Relaxed structures from a DFT study of the etch step (*Si)3Si• + XeF2(g) → (*Si)3SiF + XeF(g) (the dangling bond taking F from XeF2) on Si(111), with one F on each top Si atom

They can include metastable forms and reference structures, such as a clean host or a free molecule. Learned potentials proposed many of the starting structures, and made any amorphous part.

A slab (10 F, 9 H, 54 Si and 1 Xe atoms, net moment 1 μB), relaxed in r2SCAN+rVV10 with the first 27 atoms held:
74
Lattice="11.531 0 0 -5.7655 9.9861 0 0 0 27.5" pbc="T T F"
H 1.922 1.11 6
H 5.765 1.11 6
H 9.609 1.11 6
H 0 4.438 6
H 3.844 4.438 6
H 7.687 4.438 6
H -1.922 7.767 6
H 1.922 7.767 6
H 5.766 7.767 6
Si 1.922 1.11 7.495
Si 5.765 1.11 7.495
Si 9.609 1.11 7.495
Si 0 4.438 7.495
Si 3.844 4.438 7.495
Si 7.687 4.438 7.495
Si -1.922 7.767 7.495
Si 1.922 7.767 7.495
Si 5.766 7.767 7.495
Si 0 0 8.28
Si 3.844 0 8.28
Si 7.687 0 8.28
Si -1.922 3.329 8.28
Si 1.922 3.329 8.28
Si 5.766 3.329 8.28
Si -3.844 6.657 8.28
Si 0 6.657 8.28
Si 3.844 6.657 8.28
Si 0 0.019 10.638
Si 7.686 -0.001 10.625
Si -1.905 3.319 10.638
Si 1.905 3.319 10.641
Si 5.764 3.334 10.624
Si -3.843 6.658 10.621
Si -0.001 6.66 10.624
Si 3.848 6.652 10.624
Si -1.92 9.984 10.623
Si 3.844 2.218 11.395
Si 7.687 2.223 11.395
Si -1.922 5.545 11.397
Si 1.921 5.547 11.395
Si 5.773 5.551 11.417
Si -3.845 8.876 11.398
Si 0.001 8.876 11.415
Si 3.847 8.873 11.393
Si -0.001 2.218 11.517
Si 3.85 2.225 13.743
Si 7.684 2.222 13.741
Si -1.924 5.549 13.746
Si 1.93 5.548 13.744
Si -3.842 8.872 13.746
Si 3.845 8.871 13.738
Si 5.767 5.548 13.779
Si 0.002 8.876 13.774
Si -0.003 2.216 13.937
Si 5.766 1.118 14.513
Si 3.842 4.436 14.464
Si 7.694 4.433 14.515
Si -1.925 7.763 14.514
Si 1.932 7.761 14.512
Si 5.765 7.773 14.514
Si 1.973 1.086 14.551
Si 9.554 1.076 14.557
Si 0.006 4.492 14.551
F 9.288 0.918 16.131
F 2.22 0.968 16.138
F 5.761 1.142 16.118
F 7.715 4.419 16.122
F 0.027 4.765 16.138
F -1.942 7.752 16.119
F 1.952 7.75 16.117
F 5.763 7.798 16.121
F -0.043 2.195 16.7
Xe 0.562 2.536 18.605
F 1.144 2.869 20.465

A slab (10 F, 9 H, 54 Si and 1 Xe atoms, net moment 1 μB), relaxed in r2SCAN+rVV10 with the first 27 atoms held:
74
Lattice="11.531 0 0 -5.7655 9.9861 0 0 0 27.5" pbc="T T F"
H 1.922 1.11 6
H 5.765 1.11 6
H 9.609 1.11 6
H 0 4.438 6
H 3.844 4.438 6
H 7.687 4.438 6
H -1.922 7.767 6
H 1.922 7.767 6
H 5.766 7.767 6
Si 1.922 1.11 7.495
Si 5.765 1.11 7.495
Si 9.609 1.11 7.495
Si 0 4.438 7.495
Si 3.844 4.438 7.495
Si 7.687 4.438 7.495
Si -1.922 7.767 7.495
Si 1.922 7.767 7.495
Si 5.766 7.767 7.495
Si 0 0 8.28
Si 3.844 0 8.28
Si 7.687 0 8.28
Si -1.922 3.329 8.28
Si 1.922 3.329 8.28
Si 5.766 3.329 8.28
Si -3.844 6.657 8.28
Si 0 6.657 8.28
Si 3.844 6.657 8.28
Si 0 0.019 10.638
Si -1.904 3.319 10.638
Si 1.905 3.318 10.641
Si 5.764 3.334 10.624
Si -3.843 6.658 10.621
Si -0.001 6.66 10.623
Si 3.849 6.652 10.624
Si -1.92 9.983 10.623
Si 1.921 9.985 10.625
Si 3.844 2.218 11.396
Si 7.687 2.223 11.393
Si -1.922 5.545 11.397
Si 1.922 5.547 11.395
Si 5.773 5.551 11.418
Si -3.845 8.876 11.397
Si 0.001 8.876 11.415
Si 3.848 8.873 11.393
Si -0.001 2.217 11.517
Si 3.849 2.225 13.746
Si 7.684 2.222 13.739
Si -1.924 5.55 13.745
Si 1.929 5.548 13.744
Si -3.842 8.872 13.746
Si 3.845 8.871 13.738
Si 5.767 5.547 13.782
Si 0.002 8.877 13.774
Si -0.004 2.216 13.937
Si 5.767 1.119 14.513
Si 3.841 4.436 14.464
Si 7.695 4.433 14.515
Si -1.925 7.763 14.514
Si 1.932 7.761 14.513
Si 5.766 7.774 14.515
Si 1.972 1.085 14.553
Si 9.553 1.076 14.556
Si 0.005 4.492 14.552
F 9.284 0.918 16.131
F 2.217 0.965 16.14
F 5.767 1.143 16.118
F 7.719 4.415 16.122
F 0.024 4.767 16.138
F 1.952 7.746 16.118
F -1.942 7.752 16.119
F 5.763 7.802 16.122
F -0.044 2.196 16.669
Xe 0.417 2.483 18.624
F 0.862 2.76 20.53

A molecule (1 F and 1 Xe atoms, net moment 1 μB), relaxed in r2SCAN+rVV10:
2
pbc="F F F"
Xe 0.588 0.698 -0.725
F -0.588 -0.698 0.725
